Relaxed structures from a DFT study of Al(CH3)3 adsorbed on Al-terminated RuAl(100) precovered with 2.8 CH3 per nm²

They can include metastable forms and reference structures, such as a clean host or a free molecule. Learned potentials proposed many of the starting structures, and made any amorphous part.

A slab (Al49C6H18Ru36), relaxed in rev-vdW-DF2 with the first 48 atoms held:
109
Lattice="10.7907 0 0 -4.1503 9.9606 0 0 0 27.5" pbc="T T F"
Al 0 0 6
Al 4.15 0.83 6
Al 8.3 1.66 6
Al 1.66 2.49 6
Al 5.81 3.32 6
Al -0.83 4.15 6
Al 3.32 4.98 6
Al 7.471 5.81 6
Al 0.83 6.64 6
Al 4.98 7.471 6
Al -1.66 8.3 6
Al 2.49 9.131 6
Ru 2.075 0.415 7.496
Ru 6.225 1.245 7.496
Ru -0.415 2.075 7.496
Ru 3.735 2.905 7.496
Ru 7.886 3.735 7.496
Ru 1.245 4.565 7.496
Ru 5.395 5.395 7.496
Ru -1.245 6.225 7.496
Ru 2.905 7.056 7.496
Ru 7.055 7.886 7.496
Ru 0.415 8.716 7.496
Ru 4.565 9.546 7.496
Al 0 0 8.993
Al 4.15 0.83 8.993
Al 8.3 1.66 8.993
Al 1.66 2.49 8.993
Al 5.81 3.32 8.993
Al -0.83 4.15 8.993
Al 3.32 4.98 8.993
Al 7.471 5.81 8.993
Al 0.83 6.64 8.993
Al 4.98 7.471 8.993
Al -1.66 8.3 8.993
Al 2.49 9.131 8.993
Ru 2.075 0.415 10.489
Ru 6.225 1.245 10.489
Ru -0.415 2.075 10.489
Ru 3.735 2.905 10.489
Ru 7.886 3.735 10.489
Ru 1.245 4.565 10.489
Ru 5.395 5.395 10.489
Ru -1.245 6.225 10.489
Ru 2.905 7.056 10.489
Ru 7.055 7.886 10.489
Ru 0.415 8.716 10.489
Ru 4.565 9.546 10.489
Al 4.139 0.837 11.98
Al 8.287 1.667 11.962
Al 1.653 2.524 11.988
Al 5.8 3.32 11.96
Al -0.792 4.149 11.989
Al 3.301 4.971 12.015
Al 7.478 5.823 11.978
Al 0.827 6.619 12.015
Al 4.966 7.471 11.967
Al -1.653 8.291 11.965
Al 2.504 9.118 11.969
Al -4.139 9.951 11.979
Ru 2.074 0.406 13.497
Ru 6.191 1.231 13.506
Ru -0.423 2.032 13.505
Ru 3.738 2.889 13.525
Ru 7.871 3.768 13.487
Ru 5.431 5.407 13.506
Ru -1.259 6.212 13.528
Ru 2.887 7.031 13.543
Ru 7.049 7.881 13.507
Ru 0.424 8.756 13.509
Ru 4.602 9.571 13.501
Ru 1.27 4.604 13.823
Al 5.821 3.31 14.748
Al 4.973 7.488 14.748
Al -1.673 8.305 14.731
Al 8.268 1.678 14.759
Al 1.658 2.401 14.765
Al -0.906 4.091 14.768
Al 2.534 9.133 14.759
Al 3.486 4.971 14.934
Al 0.757 6.795 14.937
Al 4.121 0.825 15.082
Al 7.469 5.841 15.082
Al -4.126 9.923 15.082
Al 1.406 4.822 16.5
H 4.431 5.202 16.923
H 0.619 7.776 16.932
C 4.101 0.826 17.095
C 7.507 5.821 17.095
C 6.62 9.829 17.089
C 3.416 4.846 17.181
C 0.654 6.696 17.171
H 6.216 8.858 17.427
H 10.132 0.652 17.531
H 5.047 1.214 17.515
H 3.289 1.454 17.503
H 8.238 5.092 17.487
H -0.349 6.439 17.547
H 7.782 6.808 17.507
H -0.2 9.782 17.529
H -3.171 9.93 17.547
H 3.552 3.826 17.575
H 6.536 5.556 17.55
H 0.934 2.555 17.74
H -0.545 3.514 17.679
C 0.551 3.587 17.794
H 3.149 5.508 18.023
H 1.354 6.676 18.025
H 0.741 3.951 18.819

A slab (Al49C6H18Ru36), relaxed in rev-vdW-DF2 with the first 48 atoms held:
109
Lattice="10.7907 0 0 -4.1503 9.9606 0 0 0 27.5" pbc="T T F"
Al 0 0 6
Al 4.15 0.83 6
Al 8.3 1.66 6
Al 1.66 2.49 6
Al 5.81 3.32 6
Al -0.83 4.15 6
Al 3.32 4.98 6
Al 7.471 5.81 6
Al 0.83 6.64 6
Al 4.98 7.471 6
Al -1.66 8.3 6
Al 2.49 9.131 6
Ru 2.075 0.415 7.496
Ru 6.225 1.245 7.496
Ru -0.415 2.075 7.496
Ru 3.735 2.905 7.496
Ru 7.886 3.735 7.496
Ru 1.245 4.565 7.496
Ru 5.395 5.395 7.496
Ru -1.245 6.225 7.496
Ru 2.905 7.056 7.496
Ru 7.055 7.886 7.496
Ru 0.415 8.716 7.496
Ru 4.565 9.546 7.496
Al 0 0 8.993
Al 4.15 0.83 8.993
Al 8.3 1.66 8.993
Al 1.66 2.49 8.993
Al 5.81 3.32 8.993
Al -0.83 4.15 8.993
Al 3.32 4.98 8.993
Al 7.471 5.81 8.993
Al 0.83 6.64 8.993
Al 4.98 7.471 8.993
Al -1.66 8.3 8.993
Al 2.49 9.131 8.993
Ru 2.075 0.415 10.489
Ru 6.225 1.245 10.489
Ru -0.415 2.075 10.489
Ru 3.735 2.905 10.489
Ru 7.886 3.735 10.489
Ru 1.245 4.565 10.489
Ru 5.395 5.395 10.489
Ru -1.245 6.225 10.489
Ru 2.905 7.056 10.489
Ru 7.055 7.886 10.489
Ru 0.415 8.716 10.489
Ru 4.565 9.546 10.489
Al 4.139 0.837 11.98
Al 8.287 1.667 11.962
Al 1.653 2.524 11.988
Al 5.8 3.319 11.96
Al -0.791 4.149 11.989
Al 3.3 4.971 12.015
Al 7.478 5.823 11.978
Al 0.827 6.619 12.015
Al 4.966 7.471 11.967
Al -1.653 8.291 11.965
Al 2.505 9.118 11.969
Al -4.139 9.951 11.979
Ru 2.074 0.406 13.496
Ru 6.192 1.231 13.506
Ru -0.423 2.032 13.505
Ru 3.738 2.889 13.525
Ru 7.871 3.768 13.486
Ru 5.431 5.406 13.505
Ru -1.259 6.211 13.529
Ru 2.887 7.031 13.543
Ru 7.049 7.881 13.507
Ru 0.425 8.756 13.509
Ru 4.602 9.571 13.501
Ru 1.27 4.604 13.823
Al 5.82 3.31 14.748
Al 4.972 7.488 14.747
Al -1.673 8.305 14.73
Al 8.268 1.678 14.759
Al 1.658 2.401 14.765
Al -0.906 4.091 14.769
Al 2.535 9.133 14.759
Al 3.486 4.971 14.934
Al 0.758 6.795 14.937
Al 4.122 0.825 15.082
Al 7.467 5.843 15.082
Al -4.125 9.923 15.082
Al 1.406 4.822 16.499
H 4.438 5.175 16.918
H 0.616 7.774 16.933
C 4.102 0.823 17.095
C 7.492 5.838 17.095
C 6.626 9.826 17.089
C 3.415 4.846 17.181
C 0.654 6.695 17.172
H 6.267 8.838 17.427
H 0.98 0.01 17.545
H 10.105 0.621 17.532
H 5.056 1.191 17.515
H 3.304 1.467 17.504
H 8.062 4.985 17.503
H 6.486 5.782 17.546
H -0.348 6.434 17.547
H 7.955 6.757 17.497
H -0.219 9.781 17.527
H 3.533 3.829 17.59
H 0.913 2.552 17.731
H -0.554 3.53 17.678
C 0.543 3.589 17.791
H 3.163 5.526 18.014
H 1.355 6.675 18.025
H 0.74 3.946 18.817

A slab (Al49C6H18Ru36), relaxed in rev-vdW-DF2 with the first 48 atoms held:
109
Lattice="10.7907 0 0 -4.1503 9.9606 0 0 0 27.5" pbc="T T F"
Al 0 0 6
Al 4.15 0.83 6
Al 8.3 1.66 6
Al 1.66 2.49 6
Al 5.81 3.32 6
Al -0.83 4.15 6
Al 3.32 4.98 6
Al 7.471 5.81 6
Al 0.83 6.64 6
Al 4.98 7.471 6
Al -1.66 8.3 6
Al 2.49 9.131 6
Ru 2.075 0.415 7.496
Ru 6.225 1.245 7.496
Ru -0.415 2.075 7.496
Ru 3.735 2.905 7.496
Ru 7.886 3.735 7.496
Ru 1.245 4.565 7.496
Ru 5.395 5.395 7.496
Ru -1.245 6.225 7.496
Ru 2.905 7.056 7.496
Ru 7.055 7.886 7.496
Ru 0.415 8.716 7.496
Ru 4.565 9.546 7.496
Al 0 0 8.993
Al 4.15 0.83 8.993
Al 8.3 1.66 8.993
Al 1.66 2.49 8.993
Al 5.81 3.32 8.993
Al -0.83 4.15 8.993
Al 3.32 4.98 8.993
Al 7.471 5.81 8.993
Al 0.83 6.64 8.993
Al 4.98 7.471 8.993
Al -1.66 8.3 8.993
Al 2.49 9.131 8.993
Ru 2.075 0.415 10.489
Ru 6.225 1.245 10.489
Ru -0.415 2.075 10.489
Ru 3.735 2.905 10.489
Ru 7.886 3.735 10.489
Ru 1.245 4.565 10.489
Ru 5.395 5.395 10.489
Ru -1.245 6.225 10.489
Ru 2.905 7.056 10.489
Ru 7.055 7.886 10.489
Ru 0.415 8.716 10.489
Ru 4.565 9.546 10.489
Al 4.139 0.837 11.98
Al 8.287 1.667 11.962
Al 1.653 2.524 11.988
Al 5.8 3.32 11.96
Al -0.792 4.149 11.989
Al 3.301 4.971 12.015
Al 7.478 5.823 11.978
Al 0.827 6.619 12.015
Al 4.966 7.471 11.967
Al -1.653 8.291 11.965
Al 2.505 9.119 11.969
Al -4.139 9.951 11.978
Ru 2.074 0.406 13.495
Ru 6.191 1.231 13.506
Ru -0.423 2.032 13.505
Ru 3.738 2.889 13.525
Ru 7.871 3.768 13.487
Ru 5.431 5.407 13.506
Ru -1.259 6.211 13.529
Ru 2.887 7.031 13.543
Ru 7.049 7.881 13.507
Ru 0.425 8.756 13.509
Ru 4.602 9.571 13.501
Ru 1.269 4.604 13.823
Al 5.82 3.31 14.749
Al 4.973 7.488 14.748
Al -1.673 8.305 14.73
Al 8.268 1.679 14.759
Al 1.658 2.401 14.764
Al -0.906 4.091 14.769
Al 2.534 9.133 14.759
Al 3.485 4.971 14.934
Al 0.757 6.796 14.938
Al 4.121 0.825 15.081
Al 7.468 5.843 15.082
Al -4.125 9.924 15.082
Al 1.403 4.823 16.5
H 4.434 5.174 16.916
H 0.628 7.78 16.937
C 4.094 0.82 17.095
C 7.5 5.837 17.095
C 6.628 9.831 17.089
C 3.411 4.846 17.183
C 0.652 6.699 17.17
H 6.248 8.851 17.43
H 10.124 0.64 17.533
H 5.051 1.17 17.52
H 3.305 1.477 17.501
H 8.142 5.034 17.498
H 6.504 5.693 17.549
H -0.354 6.445 17.539
H 7.885 6.79 17.498
H -0.249 9.781 17.523
H -3.164 9.956 17.544
H 3.529 3.831 17.593
H 0.913 2.562 17.745
H -0.561 3.53 17.674
C 0.535 3.596 17.794
H 3.162 5.529 18.015
H 1.348 6.667 18.027
H 0.722 3.964 18.818

A slab (Al49C6H18Ru36), relaxed in rev-vdW-DF2 with the first 48 atoms held:
109
Lattice="10.7907 0 0 -4.1503 9.9606 0 0 0 27.5" pbc="T T F"
Al 0 0 6
Al 4.15 0.83 6
Al 8.3 1.66 6
Al 1.66 2.49 6
Al 5.81 3.32 6
Al -0.83 4.15 6
Al 3.32 4.98 6
Al 7.471 5.81 6
Al 0.83 6.64 6
Al 4.98 7.471 6
Al -1.66 8.3 6
Al 2.49 9.131 6
Ru 2.075 0.415 7.496
Ru 6.225 1.245 7.496
Ru -0.415 2.075 7.496
Ru 3.735 2.905 7.496
Ru 7.886 3.735 7.496
Ru 1.245 4.565 7.496
Ru 5.395 5.395 7.496
Ru -1.245 6.225 7.496
Ru 2.905 7.056 7.496
Ru 7.055 7.886 7.496
Ru 0.415 8.716 7.496
Ru 4.565 9.546 7.496
Al 0 0 8.993
Al 4.15 0.83 8.993
Al 8.3 1.66 8.993
Al 1.66 2.49 8.993
Al 5.81 3.32 8.993
Al -0.83 4.15 8.993
Al 3.32 4.98 8.993
Al 7.471 5.81 8.993
Al 0.83 6.64 8.993
Al 4.98 7.471 8.993
Al -1.66 8.3 8.993
Al 2.49 9.131 8.993
Ru 2.075 0.415 10.489
Ru 6.225 1.245 10.489
Ru -0.415 2.075 10.489
Ru 3.735 2.905 10.489
Ru 7.886 3.735 10.489
Ru 1.245 4.565 10.489
Ru 5.395 5.395 10.489
Ru -1.245 6.225 10.489
Ru 2.905 7.056 10.489
Ru 7.055 7.886 10.489
Ru 0.415 8.716 10.489
Ru 4.565 9.546 10.489
Al 0.008 0.016 11.961
Al 4.163 0.841 11.978
Al 8.286 1.686 12.012
Al 1.646 2.489 11.962
Al 5.844 3.338 12.001
Al -0.853 4.143 12.006
Al 3.327 4.97 11.975
Al 7.464 5.769 11.996
Al 0.834 6.655 11.968
Al 4.979 7.466 11.97
Al -1.664 8.289 11.96
Al 2.488 9.123 11.969
Ru 2.114 0.412 13.498
Ru 6.214 1.241 13.532
Ru -0.439 2.086 13.533
Ru 3.723 2.899 13.495
Ru 1.274 4.584 13.494
Ru 5.341 5.432 13.542
Ru -1.244 6.209 13.519
Ru 2.952 7.014 13.525
Ru 7.031 7.89 13.483
Ru 0.393 8.751 13.502
Ru 4.579 9.521 13.488
Ru 7.926 3.711 13.838
Al 0.034 0.012 14.741
Al 1.658 2.48 14.736
Al 0.854 6.686 14.74
Al 2.486 9.091 14.728
Al 5.715 3.338 14.767
Al 7.412 5.891 14.778
Al -1.679 8.286 14.768
Al 8.296 1.483 14.942
Al -0.66 4.196 14.946
Al 4.16 0.856 15.084
Al 3.289 4.943 15.097
Al 4.971 7.509 15.091
Al 8.158 3.551 16.503
H 8.517 0.499 16.93
H 0.338 4.383 16.934
C 4.158 0.844 17.095
C 3.085 4.837 17.096
C 4.992 7.742 17.09
C 8.176 1.524 17.165
C -0.739 4.288 17.167
H 2.638 3.875 17.408
H 5.723 8.511 17.401
H 4.829 0.067 17.501
H 3.151 0.638 17.501
H 4.478 1.808 17.528
H 2.435 5.641 17.487
H 4.007 8.056 17.48
H 7.154 1.413 17.562
H 4.039 4.926 17.639
H -1.033 5.264 17.584
H 5.254 6.821 17.633
H 5.947 3.97 17.838
H 6.92 5.449 17.822
C 6.982 4.349 17.877
H 8.841 1.799 18.003
H -0.732 3.551 17.989
H 7.381 4.096 18.875

A slab (Al49C6H18Ru36), relaxed in rev-vdW-DF2 with the first 48 atoms held:
109
Lattice="10.7907 0 0 -4.1503 9.9606 0 0 0 27.5" pbc="T T F"
Al 0 0 6
Al 4.15 0.83 6
Al 8.3 1.66 6
Al 1.66 2.49 6
Al 5.81 3.32 6
Al -0.83 4.15 6
Al 3.32 4.98 6
Al 7.471 5.81 6
Al 0.83 6.64 6
Al 4.98 7.471 6
Al -1.66 8.3 6
Al 2.49 9.131 6
Ru 2.075 0.415 7.496
Ru 6.225 1.245 7.496
Ru -0.415 2.075 7.496
Ru 3.735 2.905 7.496
Ru 7.886 3.735 7.496
Ru 1.245 4.565 7.496
Ru 5.395 5.395 7.496
Ru -1.245 6.225 7.496
Ru 2.905 7.056 7.496
Ru 7.055 7.886 7.496
Ru 0.415 8.716 7.496
Ru 4.565 9.546 7.496
Al 0 0 8.993
Al 4.15 0.83 8.993
Al 8.3 1.66 8.993
Al 1.66 2.49 8.993
Al 5.81 3.32 8.993
Al -0.83 4.15 8.993
Al 3.32 4.98 8.993
Al 7.471 5.81 8.993
Al 0.83 6.64 8.993
Al 4.98 7.471 8.993
Al -1.66 8.3 8.993
Al 2.49 9.131 8.993
Ru 2.075 0.415 10.489
Ru 6.225 1.245 10.489
Ru -0.415 2.075 10.489
Ru 3.735 2.905 10.489
Ru 7.886 3.735 10.489
Ru 1.245 4.565 10.489
Ru 5.395 5.395 10.489
Ru -1.245 6.225 10.489
Ru 2.905 7.056 10.489
Ru 7.055 7.886 10.489
Ru 0.415 8.716 10.489
Ru 4.565 9.546 10.489
Al 0.009 0.012 11.978
Al 4.137 0.837 11.979
Al 8.285 1.695 11.989
Al 1.65 2.493 11.965
Al 5.844 3.328 11.988
Al -0.849 4.139 12.015
Al 3.331 4.973 11.98
Al 7.468 5.788 12.015
Al 0.814 6.649 11.968
Al 4.984 7.46 11.96
Al -1.654 8.288 11.967
Al 2.502 9.121 11.962
Ru 2.073 0.407 13.507
Ru 6.189 1.222 13.505
Ru -0.422 2.057 13.528
Ru 3.728 2.901 13.497
Ru 1.278 4.59 13.508
Ru 5.379 5.392 13.528
Ru -1.26 6.199 13.542
Ru 2.905 7.019 13.506
Ru 7.052 7.923 13.506
Ru 0.425 8.76 13.501
Ru 4.601 9.545 13.487
Ru 7.912 3.773 13.825
Al 1.669 2.48 14.729
Al -1.641 8.3 14.747
Al 8.275 1.567 14.768
Al 5.729 3.284 14.767
Al 0.815 6.682 14.757
Al 4.966 7.476 14.75
Al 2.52 9.108 14.759
Al -0.657 4.142 14.938
Al 7.4 5.961 14.934
Al 0.028 0.01 15.082
Al 4.107 0.839 15.082
Al 3.323 4.95 15.081
Al 8.064 3.985 16.501
H 0.302 4.398 16.941
H 7.254 6.929 16.916
C -0.006 0.037 17.095
C 4.043 0.762 17.089
C 3.293 4.917 17.094
C -0.706 4.003 17.171
C 7.328 5.858 17.181
H 3.295 0.026 17.432
H 5.011 0.463 17.526
H 9.842 0.461 17.485
H 0.817 0.644 17.51
H 3.768 1.728 17.547
H -0.552 2.974 17.533
H 2.546 4.21 17.498
H 4.262 4.608 17.523
H 3.058 5.908 17.521
H 6.728 8.995 17.549
H 6.344 5.59 17.597
H 7.592 1.687 17.686
H 6.145 2.695 17.747
C 7.247 2.73 17.799
H -1.002 4.627 18.032
H 8.058 5.879 18.009
H 7.513 3.046 18.823

A slab (Al49C6H18Ru36), relaxed in rev-vdW-DF2 with the first 48 atoms held:
109
Lattice="10.7907 0 0 -4.1503 9.9606 0 0 0 27.5" pbc="T T F"
Al 0 0 6
Al 4.15 0.83 6
Al 8.3 1.66 6
Al 1.66 2.49 6
Al 5.81 3.32 6
Al -0.83 4.15 6
Al 3.32 4.98 6
Al 7.471 5.81 6
Al 0.83 6.64 6
Al 4.98 7.471 6
Al -1.66 8.3 6
Al 2.49 9.131 6
Ru 2.075 0.415 7.496
Ru 6.225 1.245 7.496
Ru -0.415 2.075 7.496
Ru 3.735 2.905 7.496
Ru 7.886 3.735 7.496
Ru 1.245 4.565 7.496
Ru 5.395 5.395 7.496
Ru -1.245 6.225 7.496
Ru 2.905 7.056 7.496
Ru 7.055 7.886 7.496
Ru 0.415 8.716 7.496
Ru 4.565 9.546 7.496
Al 0 0 8.993
Al 4.15 0.83 8.993
Al 8.3 1.66 8.993
Al 1.66 2.49 8.993
Al 5.81 3.32 8.993
Al -0.83 4.15 8.993
Al 3.32 4.98 8.993
Al 7.471 5.81 8.993
Al 0.83 6.64 8.993
Al 4.98 7.471 8.993
Al -1.66 8.3 8.993
Al 2.49 9.131 8.993
Ru 2.075 0.415 10.489
Ru 6.225 1.245 10.489
Ru -0.415 2.075 10.489
Ru 3.735 2.905 10.489
Ru 7.886 3.735 10.489
Ru 1.245 4.565 10.489
Ru 5.395 5.395 10.489
Ru -1.245 6.225 10.489
Ru 2.905 7.056 10.489
Ru 7.055 7.886 10.489
Ru 0.415 8.716 10.489
Ru 4.565 9.546 10.489
Al 4.149 0.844 11.97
Al 8.295 1.669 11.973
Al 1.667 2.496 11.966
Al 5.815 3.316 11.985
Al -0.824 4.151 11.972
Al 3.332 4.995 12
Al 7.453 5.806 11.995
Al 0.825 6.641 11.976
Al 4.977 7.46 11.983
Al -1.652 8.298 11.968
Al 2.495 9.118 11.991
Al 6.629 9.947 11.97
Ru 2.064 0.414 13.5
Ru 6.228 1.215 13.525
Ru -0.41 2.067 13.509
Ru 3.735 2.946 13.537
Ru 7.886 3.768 13.538
Ru 1.276 4.571 13.523
Ru -1.278 6.217 13.519
Ru 2.896 7.051 13.545
Ru 7.068 7.862 13.524
Ru 0.438 8.731 13.523
Ru 4.54 9.545 13.53
Ru 5.395 5.377 13.561
Al 4.139 0.856 14.765
Al 8.295 1.683 14.77
Al 1.666 2.492 14.785
Al 5.825 3.292 14.819
Al -0.805 4.155 14.778
Al 0.802 6.639 14.77
Al 4.98 7.464 14.771
Al -1.638 8.305 14.774
Al 6.627 9.932 14.782
Al 3.329 5.013 15.116
Al 7.45 5.814 15.11
Al 2.498 9.105 15.071
H 5.286 2.803 17.063
C 3.223 5.028 17.121
C 7.529 5.918 17.111
C 2.421 9.18 17.097
H 1.341 9.26 17.341
H 7.141 0.097 17.447
H 3.158 0.588 17.433
H -2.76 6.845 17.441
H 3.09 4.017 17.543
H 2.366 5.633 17.469
H 7.004 2.555 17.551
H 8.086 5.074 17.554
H 4.127 5.452 17.592
H 6.527 5.913 17.574
H 2.803 8.299 17.637
C 5.965 2.594 17.918
C 3.474 0.433 18.483
H 5.895 3.474 18.578
H -0.914 9.348 18.742
Al 5.364 0.924 18.825
H 2.81 1.072 19.092
C 6.288 0.31 20.443
H 7.376 0.469 20.394
H 1.967 9.199 20.633
H 5.925 0.853 21.332

A slab (Al49C6H18Ru36), relaxed in rev-vdW-DF2 with the first 48 atoms held:
109
Lattice="10.7907 0 0 -4.1503 9.9606 0 0 0 30" pbc="T T F"
Al 0 0 6
Al 4.15 0.83 6
Al 8.3 1.66 6
Al 1.66 2.49 6
Al 5.81 3.32 6
Al -0.83 4.15 6
Al 3.32 4.98 6
Al 7.471 5.81 6
Al 0.83 6.64 6
Al 4.98 7.471 6
Al -1.66 8.3 6
Al 2.49 9.131 6
Ru 2.075 0.415 7.496
Ru 6.225 1.245 7.496
Ru -0.415 2.075 7.496
Ru 3.735 2.905 7.496
Ru 7.886 3.735 7.496
Ru 1.245 4.565 7.496
Ru 5.395 5.395 7.496
Ru -1.245 6.225 7.496
Ru 2.905 7.056 7.496
Ru 7.055 7.886 7.496
Ru 0.415 8.716 7.496
Ru 4.565 9.546 7.496
Al 0 0 8.993
Al 4.15 0.83 8.993
Al 8.3 1.66 8.993
Al 1.66 2.49 8.993
Al 5.81 3.32 8.993
Al -0.83 4.15 8.993
Al 3.32 4.98 8.993
Al 7.471 5.81 8.993
Al 0.83 6.64 8.993
Al 4.98 7.471 8.993
Al -1.66 8.3 8.993
Al 2.49 9.131 8.993
Ru 2.075 0.415 10.489
Ru 6.225 1.245 10.489
Ru -0.415 2.075 10.489
Ru 3.735 2.905 10.489
Ru 7.886 3.735 10.489
Ru 1.245 4.565 10.489
Ru 5.395 5.395 10.489
Ru -1.245 6.225 10.489
Ru 2.905 7.056 10.489
Ru 7.055 7.886 10.489
Ru 0.415 8.716 10.489
Ru 4.565 9.546 10.489
Al 0.007 0.002 11.999
Al 4.15 0.829 11.997
Al 8.291 1.656 11.999
Al 1.645 2.485 11.976
Al 5.807 3.315 11.968
Al -0.829 4.134 11.971
Al 3.32 4.97 11.964
Al 7.472 5.812 11.967
Al 0.829 6.651 11.966
Al 4.978 7.489 11.972
Al -1.657 8.304 11.97
Al 2.506 9.135 11.979
Ru 2.083 0.418 13.529
Ru 6.215 1.241 13.531
Ru 3.73 2.876 13.529
Ru 7.887 3.72 13.519
Ru 1.243 4.576 13.512
Ru 5.394 5.404 13.506
Ru -1.241 6.217 13.511
Ru 2.905 7.046 13.517
Ru 7.052 7.901 13.524
Ru 0.422 8.741 13.532
Ru -0.451 2.031 13.556
Ru 4.601 9.589 13.562
Al 1.632 2.485 14.771
Al 5.806 3.317 14.767
Al -0.829 4.122 14.778
Al 3.326 4.954 14.779
Al 7.473 5.81 14.776
Al 0.824 6.663 14.796
Al 4.978 7.496 14.782
Al -1.657 8.304 14.769
Al 2.517 9.139 14.778
Al 4.146 0.831 15.101
Al 8.257 1.667 15.107
Al -4.107 9.957 15.11
C 4.127 0.836 17.106
C 8.116 1.784 17.103
C -3.95 9.895 17.111
H 7.338 2.51 17.401
H -3.096 9.266 17.421
H 0.372 0.938 17.54
H 3.209 1.3 17.509
H 4.986 1.385 17.53
H 0.02 9.771 17.516
H 7.842 0.818 17.565
H 9.057 2.107 17.578
H -0.021 5.786 17.646
H 5.939 9.491 17.601
H 1.742 6.132 17.655
C 0.843 6.031 18.289
H 0.649 7.029 18.721
Al 1.114 4.674 19.709
H -1.331 3.78 19.766
H -0.154 2.473 19.989
H 3.662 5.099 20.026
C -0.378 3.522 20.252
H 3.236 3.413 20.398
C 2.9 4.46 20.498
H -0.543 3.532 21.342
H 2.907 4.68 21.578

A slab (Al48C3H9Ru36), relaxed in rev-vdW-DF2 with the first 48 atoms held:
96
Lattice="10.7907 0 0 -4.1503 9.9606 0 0 0 27.5" pbc="T T F"
Al 0 0 6
Al 4.15 0.83 6
Al 8.3 1.66 6
Al 1.66 2.49 6
Al 5.81 3.32 6
Al -0.83 4.15 6
Al 3.32 4.98 6
Al 7.471 5.81 6
Al 0.83 6.64 6
Al 4.98 7.471 6
Al -1.66 8.3 6
Al 2.49 9.131 6
Ru 2.075 0.415 7.496
Ru 6.225 1.245 7.496
Ru -0.415 2.075 7.496
Ru 3.735 2.905 7.496
Ru 7.886 3.735 7.496
Ru 1.245 4.565 7.496
Ru 5.395 5.395 7.496
Ru -1.245 6.225 7.496
Ru 2.905 7.056 7.496
Ru 7.055 7.886 7.496
Ru 0.415 8.716 7.496
Ru 4.565 9.546 7.496
Al 0 0 8.993
Al 4.15 0.83 8.993
Al 8.3 1.66 8.993
Al 1.66 2.49 8.993
Al 5.81 3.32 8.993
Al -0.83 4.15 8.993
Al 3.32 4.98 8.993
Al 7.471 5.81 8.993
Al 0.83 6.64 8.993
Al 4.98 7.471 8.993
Al -1.66 8.3 8.993
Al 2.49 9.131 8.993
Ru 2.075 0.415 10.489
Ru 6.225 1.245 10.489
Ru -0.415 2.075 10.489
Ru 3.735 2.905 10.489
Ru 7.886 3.735 10.489
Ru 1.245 4.565 10.489
Ru 5.395 5.395 10.489
Ru -1.245 6.225 10.489
Ru 2.905 7.056 10.489
Ru 7.055 7.886 10.489
Ru 0.415 8.716 10.489
Ru 4.565 9.546 10.489
Al 0.012 0.004 11.991
Al 4.142 0.837 11.997
Al 8.287 1.659 11.973
Al 1.659 2.491 11.977
Al 5.81 3.314 11.973
Al -0.819 4.142 11.973
Al 3.32 4.969 11.991
Al 7.46 5.817 11.972
Al 0.827 6.652 11.973
Al 4.979 7.471 11.97
Al -1.656 8.303 11.973
Al 2.5 9.124 11.978
Ru 2.079 0.415 13.535
Ru 6.193 1.226 13.537
Ru -0.423 2.046 13.528
Ru 3.737 2.903 13.534
Ru 7.892 3.745 13.519
Ru 1.268 4.582 13.529
Ru 5.369 5.388 13.52
Ru -1.252 6.215 13.518
Ru 2.911 7.023 13.527
Ru 7.051 7.912 13.523
Ru 0.419 8.753 13.534
Ru 4.598 9.555 13.523
Al 8.274 1.654 14.782
Al 1.659 2.491 14.765
Al 5.808 3.317 14.776
Al -0.799 4.129 14.783
Al 7.438 5.831 14.78
Al 0.823 6.667 14.778
Al 4.981 7.471 14.778
Al -1.656 8.304 14.775
Al 2.524 9.11 14.78
Al 0.032 0.005 15.099
Al 4.12 0.854 15.112
Al 3.322 4.953 15.1
C 0.026 0.003 17.105
C 4.143 0.85 17.116
C 3.306 4.964 17.105
H 3.129 0.931 17.546
H 0.185 1.013 17.521
H 4.732 1.688 17.527
H 3.148 3.955 17.523
H 4.256 5.338 17.526
H 2.505 5.608 17.508
H -3.332 9.32 17.524
H 5.708 9.598 17.512
H 0.434 9.881 17.518
